Relaxed structures from a DFT study of Ti on Si's site at the Si core of the Frank partial of vacancy type in SiC (P63mc)

They can include metastable forms and reference structures, such as a clean host or a free molecule. Learned potentials proposed many of the starting structures, and made any amorphous part.

The defect in the perfect supercell (C384Si383Ti, charge -2, net moment 0.3 μB), relaxed in r2SCAN:
768
Lattice="15.992 -20.1532 0 15.992 20.1532 0 0 0 12.3107" pbc="T T T"
C 15.981 -18.182 0
Si 17.749 -17.643 -0.001
C 17.774 -15.735 0.001
Si 15.987 -15.129 0.001
C 10.659 -13.227 0.001
C 15.991 -13.23 0
C 21.323 -13.228 0
Si 14.215 -12.599 0
Si 19.545 -12.599 0
C 10.662 -8.189 0
C 15.992 -8.19 0
C 21.323 -8.19 0
Si 7.109 -7.559 0
Si 12.439 -7.559 0
Si 17.769 -7.56 0
Si 23.099 -7.559 0
C 7.111 -5.666 0.002
C 12.439 -5.664 0.002
C 17.768 -5.665 0.002
C 23.097 -5.664 0.002
Si 5.334 -5.041 0.001
Si 10.663 -5.04 0.002
Si 15.992 -5.041 0.002
Si 21.321 -5.04 0.002
Si 26.652 -5.037 0.002
C 5.339 -3.154 0
C 10.666 -3.152 0
C 15.993 -3.152 0
C 21.32 -3.152 0.001
C 26.649 -3.149 0.001
Si 3.558 -2.523 0
Si 8.889 -2.521 0
Si 14.217 -2.521 0
Si 19.545 -2.521 0
Si 24.873 -2.519 0
Si 26.643 -0.003 -0.001
C 5.335 1.886 -0.001
C 10.665 1.887 -0.001
C 15.993 1.887 0
C 21.32 1.887 0
C 26.648 1.887 0
Si 7.108 2.516 0
Si 12.44 2.518 0
Si 17.769 2.518 0
Si 23.098 2.518 0.001
Si 28.431 2.518 0
C 7.109 4.412 0.002
C 12.438 4.413 0.002
C 17.767 4.413 0.002
C 23.096 4.413 0.002
C 28.427 4.416 0.002
Si 5.329 5.034 0.001
Si 10.661 5.037 0.002
Si 15.991 5.037 0.002
Si 21.321 5.037 0.002
Si 26.653 5.036 0.002
C 10.662 6.925 0
C 15.992 6.926 0
C 21.322 6.925 0.001
Si 8.884 7.556 0
Si 14.215 7.557 0
Si 19.546 7.557 0
Si 24.876 7.556 0
C 10.66 11.963 0
C 15.992 11.964 0
C 21.325 11.96 -0.001
Si 12.437 12.595 0
Si 17.767 12.6 0
C 12.434 14.486 0.002
C 17.767 14.494 0.002
Si 15.991 15.139 0.001
C 15.994 17.046 0
Si 14.175 17.632 0
Ti 15.939 20.011 0.001
Si 15.11 -17.636 1.53
Si 13.324 -15.114 1.543
Si 18.655 -15.119 1.538
C 13.322 -13.223 1.54
C 18.658 -13.226 1.54
Si 11.549 -12.596 1.539
Si 16.879 -12.6 1.538
C 11.55 -10.7 1.537
C 16.882 -10.702 1.537
C 22.212 -10.703 1.537
Si 7.997 -10.079 1.537
Si 13.328 -10.079 1.537
Si 18.658 -10.08 1.537
C 7.998 -8.191 1.539
C 13.327 -8.19 1.538
C 18.657 -8.19 1.538
C 23.988 -8.19 1.538
Si 9.774 -7.559 1.539
Si 15.104 -7.56 1.539
Si 20.434 -7.56 1.539
Si 25.764 -7.558 1.539
C 9.775 -5.665 1.541
C 15.103 -5.665 1.541
C 20.432 -5.665 1.541
C 25.762 -5.664 1.541
Si 7.998 -5.04 1.54
Si 13.327 -5.041 1.541
Si 18.656 -5.041 1.541
Si 23.986 -5.04 1.541
C 2.684 -3.168 1.541
C 8.002 -3.153 1.539
C 13.329 -3.152 1.539
C 18.656 -3.152 1.539
C 23.984 -3.151 1.54
C 29.307 -3.165 1.548
Si 6.224 -2.521 1.539
Si 11.553 -2.521 1.538
Si 16.881 -2.521 1.539
Si 22.209 -2.52 1.539
Si 27.534 -2.517 1.544
C 6.232 -0.627 1.538
C 11.555 -0.626 1.536
C 16.881 -0.626 1.536
C 22.206 -0.626 1.538
Si 8.003 -0.003 1.537
Si 13.33 -0.002 1.537
Si 18.657 -0.002 1.537
Si 23.982 -0.002 1.539
Si 29.28 -0.001 1.548
C 2.671 1.887 1.539
C 8.001 1.887 1.538
C 13.329 1.887 1.538
C 18.656 1.887 1.539
C 23.984 1.887 1.54
C 29.31 1.891 1.543
Si 4.441 2.516 1.538
Si 9.775 2.518 1.538
Si 15.104 2.518 1.539
Si 20.433 2.518 1.539
Si 25.763 2.517 1.54
C 4.444 4.413 1.541
C 9.774 4.413 1.541
C 15.103 4.413 1.541
C 20.432 4.413 1.541
C 25.761 4.413 1.541
Si 7.995 5.036 1.54
Si 13.326 5.037 1.54
Si 18.656 5.037 1.541
Si 23.987 5.036 1.541
C 7.996 6.925 1.539
C 13.327 6.925 1.539
C 18.657 6.925 1.539
C 23.987 6.925 1.54
Si 6.218 7.555 1.538
Si 11.55 7.557 1.538
Si 16.881 7.557 1.539
Si 22.211 7.556 1.539
C 22.212 9.45 1.537
C 11.551 9.451 1.536
C 16.882 9.451 1.536
Si 7.996 10.074 1.537
Si 13.328 10.077 1.537
Si 18.659 10.077 1.536
C 13.327 11.964 1.539
C 18.658 11.964 1.538
Si 15.104 12.6 1.537
Si 20.437 12.593 1.539
C 15.102 14.494 1.538
C 20.44 14.482 1.54
Si 13.321 15.111 1.544
Si 18.664 15.11 1.541
C 15.091 -15.727 1.552
C 27.501 -0.624 1.559
Si 2.688 -0.007 1.56
Si 16.905 17.633 1.572
C 0.992 -0.685 1.679
C 15.993 -18.266 3.08
Si 17.768 -17.64 3.074
C 17.766 -15.74 3.078
Si 15.987 -15.116 3.079
C 10.659 -13.227 3.078
C 15.993 -13.224 3.08
C 21.323 -13.228 3.078
Si 14.215 -12.597 3.077
Si 19.545 -12.598 3.077
C 8.885 -10.702 3.076
C 14.216 -10.701 3.076
C 19.547 -10.702 3.076
Si 10.662 -10.078 3.076
Si 15.993 -10.08 3.076
Si 21.323 -10.079 3.076
C 10.662 -8.19 3.078
C 15.993 -8.19 3.077
C 21.323 -8.19 3.077
Si 7.109 -7.559 3.078
Si 12.439 -7.559 3.078
Si 17.769 -7.56 3.078
Si 23.099 -7.559 3.078
C 7.111 -5.666 3.08
C 12.439 -5.664 3.08
C 17.768 -5.665 3.08
C 23.097 -5.665 3.08
Si 5.334 -5.04 3.079
Si 10.663 -5.04 3.079
Si 15.992 -5.041 3.079
Si 21.321 -5.041 3.08
Si 26.65 -5.04 3.081
C 5.341 -3.155 3.079
C 10.666 -3.152 3.078
C 15.993 -3.152 3.078
C 21.32 -3.152 3.079
C 26.646 -3.153 3.082
Si 3.564 -2.518 3.079
Si 8.889 -2.521 3.078
Si 14.217 -2.521 3.077
Si 19.545 -2.521 3.078
Si 24.871 -2.52 3.081
C 3.596 -0.627 3.093
C 8.893 -0.626 3.076
C 14.218 -0.626 3.075
C 19.543 -0.626 3.076
C 24.859 -0.626 3.083
C 30.208 -0.628 3.074
Si 0.018 -0.005 3.083
Si 5.351 -0.003 3.084
Si 10.667 -0.002 3.075
Si 15.993 -0.002 3.075
Si 21.32 -0.002 3.077
Si 26.634 0 3.087
C 5.338 1.888 3.078
C 10.665 1.887 3.077
C 15.992 1.887 3.077
C 21.32 1.887 3.078
C 26.645 1.89 3.082
Si 7.11 2.518 3.078
Si 12.44 2.518 3.077
Si 17.768 2.518 3.078
Si 23.097 2.518 3.079
Si 28.427 2.519 3.077
C 7.109 4.413 3.079
C 12.438 4.413 3.08
C 17.767 4.413 3.08
C 23.096 4.413 3.08
C 28.423 4.416 3.082
Si 5.33 5.034 3.078
Si 10.661 5.037 3.079
Si 15.991 5.037 3.079
Si 21.321 5.037 3.08
Si 26.651 5.037 3.08
C 10.662 6.925 3.078
C 15.992 6.925 3.078
C 21.322 6.925 3.078
Si 8.884 7.556 3.077
Si 14.215 7.557 3.077
Si 19.546 7.557 3.078
Si 24.876 7.556 3.078
C 8.885 9.45 3.075
C 14.216 9.451 3.075
C 19.547 9.451 3.075
Si 10.662 10.075 3.076
Si 15.993 10.077 3.075
Si 21.324 10.075 3.076
C 10.66 11.962 3.077
C 15.992 11.964 3.076
C 21.325 11.962 3.078
Si 12.437 12.593 3.079
Si 17.77 12.596 3.078
C 12.433 14.484 3.082
C 17.769 14.486 3.08
Si 15.989 15.111 3.083
C 15.988 16.987 3.087
Si 14.216 17.632 3.075
Si 15.105 -17.637 4.614
C 15.1 -15.739 4.619
Si 13.325 -15.118 4.618
Si 18.654 -15.12 4.616
C 13.326 -13.227 4.617
C 18.658 -13.229 4.617
Si 11.55 -12.597 4.616
Si 16.881 -12.598 4.616
C 11.551 -10.702 4.614
C 16.882 -10.701 4.615
C 22.212 -10.703 4.614
Si 7.997 -10.078 4.615
Si 13.328 -10.079 4.615
Si 18.658 -10.079 4.615
C 7.998 -8.19 4.617
C 13.328 -8.19 4.616
C 18.657 -8.19 4.616
C 23.987 -8.191 4.616
Si 9.774 -7.559 4.617
Si 15.104 -7.56 4.617
Si 20.434 -7.56 4.617
Si 25.764 -7.559 4.617
C 9.775 -5.665 4.619
C 15.104 -5.665 4.619
C 20.432 -5.665 4.619
C 25.761 -5.666 4.619
Si 7.998 -5.04 4.618
Si 13.328 -5.041 4.618
Si 18.656 -5.041 4.618
Si 23.985 -5.041 4.619
C 2.668 -3.15 4.616
C 8.003 -3.153 4.617
C 13.33 -3.152 4.617
C 18.656 -3.152 4.617
C 23.982 -3.153 4.619
C 29.315 -3.153 4.617
Si 6.226 -2.52 4.617
Si 11.554 -2.521 4.616
Si 16.88 -2.521 4.616
Si 22.208 -2.521 4.618
Si 27.54 -2.52 4.617
C 0.89 -0.625 4.635
C 6.239 -0.626 4.62
C 11.557 -0.626 4.614
C 16.881 -0.626 4.614
C 22.203 -0.626 4.617
C 27.537 -0.625 4.616
Si 2.671 -0.006 4.615
Si 8.008 -0.002 4.617
Si 13.331 -0.002 4.614
Si 18.656 -0.002 4.614
Si 23.979 -0.001 4.619
Si 29.32 -0.003 4.613
C 2.668 1.885 4.616
C 8.002 1.887 4.616
C 13.329 1.887 4.616
C 18.656 1.887 4.616
C 23.982 1.888 4.618
C 29.316 1.888 4.616
Si 4.443 2.514 4.615
Si 9.776 2.518 4.617
Si 15.104 2.518 4.616
Si 20.432 2.518 4.617
Si 25.761 2.519 4.618
C 4.442 4.411 4.618
C 9.774 4.413 4.619
C 15.103 4.413 4.619
C 20.431 4.413 4.619
C 25.759 4.415 4.62
Si 7.996 5.036 4.618
Si 13.326 5.037 4.618
Si 18.656 5.037 4.618
Si 23.985 5.037 4.619
C 7.997 6.925 4.617
C 13.327 6.925 4.617
C 18.657 6.926 4.617
C 23.986 6.926 4.617
Si 6.219 7.555 4.616
Si 11.55 7.556 4.616
Si 16.88 7.557 4.616
Si 22.211 7.557 4.617
C 11.551 9.45 4.614
C 16.882 9.451 4.614
C 22.212 9.45 4.615
Si 7.997 10.074 4.615
Si 13.328 10.074 4.615
Si 18.659 10.076 4.615
C 13.326 11.96 4.617
C 18.658 11.963 4.616
Si 15.103 12.593 4.617
Si 20.435 12.595 4.616
C 15.1 14.483 4.62
C 20.435 14.489 4.618
Si 13.324 15.114 4.619
Si 18.657 15.116 4.617
Si 16.879 17.636 4.619
C 15.99 -18.264 6.155
Si 17.769 -17.64 6.155
C 17.768 -15.742 6.157
Si 15.99 -15.12 6.156
C 10.66 -13.227 6.156
C 15.992 -13.228 6.155
C 21.323 -13.229 6.155
Si 14.216 -12.598 6.155
Si 19.545 -12.599 6.155
C 8.886 -10.702 6.153
C 14.217 -10.702 6.153
C 19.547 -10.703 6.153
Si 10.663 -10.079 6.154
Si 15.993 -10.079 6.154
Si 21.323 -10.08 6.154
C 10.663 -8.19 6.155
C 15.992 -8.19 6.155
C 21.322 -8.191 6.155
Si 7.108 -7.558 6.155
Si 12.439 -7.559 6.155
Si 17.769 -7.559 6.155
Si 23.099 -7.56 6.155
C 7.109 -5.664 6.157
C 12.44 -5.665 6.157
C 17.768 -5.665 6.158
C 23.096 -5.666 6.157
Si 5.331 -5.039 6.157
Si 10.663 -5.041 6.157
Si 15.992 -5.041 6.157
Si 21.32 -5.041 6.157
Si 26.651 -5.04 6.157
C 5.336 -3.151 6.155
C 10.667 -3.152 6.155
C 15.993 -3.152 6.156
C 21.319 -3.152 6.156
C 26.649 -3.152 6.156
Si 3.556 -2.518 6.155
Si 8.891 -2.521 6.155
Si 14.217 -2.521 6.155
Si 19.544 -2.521 6.155
Si 24.874 -2.52 6.156
C 3.564 -0.626 6.154
C 8.899 -0.626 6.153
C 14.218 -0.626 6.153
C 19.541 -0.626 6.153
C 24.871 -0.625 6.154
C 30.205 -0.625 6.154
Si 0.003 -0.001 6.154
Si 5.339 -0.004 6.154
Si 10.67 -0.002 6.153
Si 15.993 -0.002 6.153
Si 21.317 -0.001 6.154
Si 26.652 -0.001 6.154
C 5.335 1.886 6.155
C 10.666 1.887 6.155
C 15.992 1.887 6.155
C 21.318 1.888 6.155
C 26.649 1.888 6.155
Si 7.11 2.517 6.155
Si 12.441 2.518 6.155
Si 17.768 2.518 6.156
Si 23.095 2.519 6.156
Si 28.43 2.517 6.156
C 7.108 4.412 6.157
C 12.439 4.413 6.157
C 17.767 4.413 6.158
C 23.095 4.414 6.157
C 28.426 4.413 6.157
Si 5.329 5.034 6.156
Si 10.662 5.037 6.157
Si 15.991 5.037 6.157
Si 21.32 5.037 6.157
Si 26.651 5.037 6.157
C 10.662 6.925 6.155
C 15.992 6.925 6.156
C 21.321 6.926 6.156
Si 8.884 7.556 6.155
Si 14.215 7.556 6.155
Si 19.545 7.557 6.155
Si 24.877 7.556 6.155
C 14.216 9.45 6.153
C 8.886 9.45 6.153
C 19.547 9.451 6.153
Si 10.662 10.075 6.153
Si 15.993 10.075 6.154
Si 21.324 10.076 6.154
C 10.661 11.962 6.155
C 15.993 11.961 6.155
C 21.324 11.963 6.155
Si 12.438 12.594 6.155
Si 17.769 12.596 6.155
C 12.434 14.487 6.157
C 17.768 14.489 6.157
Si 15.989 15.113 6.157
C 15.99 16.998 6.155
Si 14.214 17.633 6.155
Si 15.105 -17.637 7.697
C 15.1 -15.739 7.694
Si 13.325 -15.118 7.695
Si 18.654 -15.12 7.697
C 13.326 -13.227 7.694
C 18.658 -13.229 7.694
Si 11.55 -12.597 7.694
Si 16.881 -12.598 7.694
C 11.551 -10.702 7.692
C 16.882 -10.702 7.692
C 22.212 -10.703 7.692
Si 7.997 -10.078 7.692
Si 13.328 -10.079 7.693
Si 18.658 -10.079 7.692
C 7.998 -8.19 7.693
C 13.328 -8.19 7.694
C 18.657 -8.19 7.694
C 23.987 -8.191 7.694
Si 9.774 -7.559 7.694
Si 15.104 -7.56 7.694
Si 20.434 -7.56 7.694
Si 25.764 -7.559 7.694
C 9.775 -5.665 7.696
C 15.104 -5.665 7.697
C 20.432 -5.665 7.697
C 25.761 -5.666 7.695
Si 7.998 -5.04 7.695
Si 13.328 -5.041 7.696
Si 18.656 -5.041 7.696
Si 23.985 -5.041 7.695
C 2.668 -3.15 7.695
C 8.003 -3.153 7.693
C 13.33 -3.152 7.694
C 18.656 -3.152 7.695
C 23.982 -3.153 7.693
C 29.315 -3.153 7.694
Si 6.226 -2.52 7.693
Si 11.554 -2.521 7.694
Si 16.88 -2.521 7.694
Si 22.208 -2.521 7.693
Si 27.54 -2.52 7.694
C 0.89 -0.626 7.673
C 6.239 -0.626 7.687
C 11.557 -0.626 7.692
C 16.881 -0.626 7.692
C 22.203 -0.626 7.69
C 27.537 -0.625 7.692
Si 2.671 -0.007 7.693
Si 8.008 -0.002 7.69
Si 13.331 -0.002 7.692
Si 18.656 -0.002 7.693
Si 23.979 -0.001 7.689
Si 29.32 -0.003 7.696
C 2.668 1.885 7.694
C 8.002 1.887 7.693
C 13.329 1.887 7.694
C 18.656 1.887 7.694
C 23.982 1.888 7.693
C 29.316 1.888 7.694
Si 4.443 2.514 7.695
Si 9.776 2.518 7.694
Si 15.104 2.518 7.694
Si 20.432 2.518 7.695
Si 25.761 2.519 7.693
C 4.442 4.411 7.696
C 9.774 4.413 7.696
C 15.103 4.413 7.697
C 20.431 4.413 7.697
C 25.759 4.415 7.695
Si 7.996 5.036 7.695
Si 13.326 5.037 7.696
Si 18.656 5.037 7.696
Si 23.985 5.037 7.696
C 7.997 6.925 7.694
C 13.327 6.925 7.695
C 18.657 6.926 7.695
C 23.986 6.926 7.695
Si 6.219 7.555 7.694
Si 11.55 7.556 7.694
Si 16.88 7.557 7.694
Si 22.211 7.557 7.694
C 11.551 9.45 7.692
C 16.882 9.451 7.692
C 22.212 9.451 7.692
Si 7.996 10.074 7.692
Si 13.328 10.074 7.692
Si 18.659 10.076 7.692
C 13.326 11.96 7.693
C 18.658 11.963 7.693
Si 15.103 12.593 7.693
Si 20.435 12.595 7.694
C 15.1 14.483 7.694
C 20.435 14.489 7.696
Si 13.324 15.114 7.695
Si 18.657 15.116 7.696
Si 16.879 17.636 7.692
C 15.993 -18.266 9.23
Si 17.768 -17.64 9.237
C 17.766 -15.74 9.235
Si 15.987 -15.116 9.235
C 10.659 -13.227 9.233
C 15.993 -13.224 9.232
C 21.323 -13.228 9.233
Si 14.215 -12.597 9.233
Si 19.545 -12.598 9.233
C 8.885 -10.702 9.231
C 14.216 -10.701 9.231
C 19.547 -10.702 9.231
Si 10.662 -10.078 9.231
Si 15.993 -10.08 9.232
Si 21.323 -10.079 9.231
C 10.662 -8.19 9.232
C 15.993 -8.19 9.233
C 21.323 -8.19 9.233
Si 7.109 -7.559 9.233
Si 12.439 -7.559 9.233
Si 17.769 -7.56 9.233
Si 23.099 -7.559 9.233
C 7.111 -5.666 9.234
C 12.439 -5.664 9.235
C 17.768 -5.665 9.235
C 23.097 -5.665 9.235
Si 5.334 -5.04 9.235
Si 10.663 -5.04 9.235
Si 15.992 -5.041 9.235
Si 21.321 -5.041 9.235
Si 26.65 -5.04 9.233
C 5.341 -3.155 9.231
C 10.666 -3.152 9.233
C 15.993 -3.152 9.233
C 21.32 -3.152 9.233
C 26.646 -3.154 9.23
Si 3.564 -2.518 9.232
Si 8.889 -2.521 9.232
Si 14.217 -2.521 9.233
Si 19.545 -2.521 9.233
Si 24.871 -2.52 9.231
C 3.595 -0.627 9.215
C 8.893 -0.626 9.231
C 14.218 -0.626 9.231
C 19.544 -0.626 9.231
C 24.859 -0.626 9.224
C 30.208 -0.628 9.235
Si 0.019 -0.005 9.226
Si 5.351 -0.003 9.224
Si 10.667 -0.002 9.231
Si 15.993 -0.002 9.231
Si 21.32 -0.002 9.231
Si 26.634 0 9.222
C 5.338 1.888 9.232
C 10.665 1.887 9.232
C 15.992 1.887 9.233
C 21.32 1.887 9.233
C 26.645 1.89 9.229
Si 7.11 2.518 9.232
Si 12.44 2.518 9.233
Si 17.768 2.518 9.233
Si 23.097 2.518 9.233
Si 28.427 2.519 9.234
C 7.109 4.413 9.234
C 12.438 4.413 9.235
C 17.767 4.413 9.236
C 23.096 4.413 9.235
C 28.423 4.416 9.231
Si 5.33 5.034 9.235
Si 10.661 5.037 9.235
Si 15.991 5.037 9.235
Si 21.321 5.037 9.235
Si 26.651 5.037 9.233
C 10.662 6.925 9.233
C 15.992 6.925 9.233
C 21.322 6.925 9.233
Si 8.884 7.556 9.233
Si 14.215 7.557 9.233
Si 19.546 7.557 9.233
Si 24.876 7.556 9.233
C 8.885 9.45 9.231
C 14.216 9.451 9.231
C 19.547 9.451 9.231
Si 10.662 10.075 9.231
Si 15.993 10.077 9.232
Si 21.324 10.075 9.231
C 10.66 11.962 9.232
C 15.992 11.964 9.233
C 21.325 11.962 9.232
Si 12.437 12.593 9.232
Si 17.77 12.596 9.232
C 12.433 14.484 9.232
C 17.769 14.486 9.234
Si 15.989 15.111 9.231
C 15.988 16.987 9.224
Si 14.216 17.632 9.236
C 0.991 -0.685 10.631
C 27.501 -0.624 10.749
Si 2.687 -0.007 10.749
Si 16.905 17.633 10.739
Si 15.111 -17.636 10.781
C 15.091 -15.727 10.762
Si 13.324 -15.114 10.77
Si 18.655 -15.119 10.775
C 13.322 -13.223 10.772
C 18.658 -13.226 10.771
Si 11.549 -12.596 10.772
Si 16.879 -12.6 10.773
C 11.55 -10.7 10.77
C 16.882 -10.702 10.77
C 22.212 -10.703 10.77
Si 7.997 -10.079 10.77
Si 13.328 -10.079 10.77
Si 18.658 -10.08 10.77
C 7.998 -8.191 10.771
C 13.327 -8.19 10.771
C 18.657 -8.19 10.771
C 23.988 -8.19 10.771
Si 9.774 -7.559 10.772
Si 15.104 -7.56 10.772
Si 20.434 -7.56 10.772
Si 25.764 -7.558 10.772
C 9.775 -5.665 10.774
C 15.103 -5.665 10.774
C 20.432 -5.665 10.774
C 25.762 -5.664 10.774
Si 7.998 -5.04 10.773
Si 13.327 -5.041 10.774
Si 18.656 -5.041 10.774
Si 23.986 -5.04 10.773
C 2.684 -3.168 10.77
C 8.002 -3.153 10.771
C 13.329 -3.152 10.772
C 18.656 -3.152 10.772
C 23.984 -3.151 10.772
C 29.307 -3.165 10.763
Si 6.224 -2.521 10.771
Si 11.553 -2.521 10.771
Si 16.881 -2.521 10.772
Si 22.209 -2.52 10.772
Si 27.534 -2.517 10.767
C 6.232 -0.627 10.769
C 11.555 -0.626 10.77
C 16.881 -0.626 10.77
C 22.206 -0.626 10.77
Si 8.003 -0.003 10.77
Si 13.33 -0.002 10.77
Si 18.657 -0.002 10.77
Si 23.982 -0.002 10.769
Si 29.28 -0.001 10.76
C 2.671 1.887 10.77
C 8.001 1.887 10.771
C 13.329 1.887 10.771
C 18.656 1.887 10.772
C 23.984 1.887 10.771
C 29.31 1.891 10.768
Si 4.441 2.516 10.772
Si 9.775 2.518 10.772
Si 15.104 2.518 10.772
Si 20.433 2.518 10.772
Si 25.763 2.517 10.772
C 4.444 4.413 10.773
C 9.774 4.413 10.774
C 15.103 4.413 10.774
C 20.432 4.413 10.774
C 25.761 4.413 10.773
Si 7.996 5.036 10.773
Si 13.326 5.037 10.774
Si 18.656 5.037 10.774
Si 23.987 5.036 10.774
C 7.997 6.925 10.772
C 13.327 6.925 10.772
C 18.657 6.925 10.772
C 23.987 6.925 10.772
Si 6.218 7.555 10.771
Si 11.55 7.557 10.771
Si 16.881 7.557 10.772
Si 22.211 7.556 10.772
C 22.212 9.45 10.769
C 11.551 9.451 10.77
C 16.882 9.451 10.77
Si 7.996 10.074 10.77
Si 13.328 10.077 10.77
Si 18.659 10.077 10.771
C 13.327 11.964 10.771
C 18.658 11.964 10.772
Si 15.104 12.6 10.774
Si 20.437 12.593 10.772
C 15.102 14.494 10.776
C 20.44 14.482 10.774
Si 13.321 15.111 10.77
Si 18.664 15.11 10.773
C 8.885 -10.702 12.309
C 14.216 -10.702 12.309
C 19.547 -10.702 12.309
Si 10.662 -10.078 12.309
Si 15.993 -10.08 12.309
Si 21.323 -10.079 12.309
C 29.994 -0.683 12.309
C 3.566 -0.629 12.309
C 8.893 -0.626 12.309
C 14.218 -0.626 12.308
C 19.544 -0.626 12.309
C 24.865 -0.625 12.309
Si 5.336 -0.005 12.309
Si 10.666 -0.002 12.309
Si 15.993 -0.002 12.309
Si 21.32 -0.002 12.309
C 8.886 9.45 12.308
C 14.217 9.451 12.308
C 19.547 9.451 12.309
Si 10.662 10.075 12.309
Si 15.993 10.077 12.309
Si 21.325 10.074 12.309
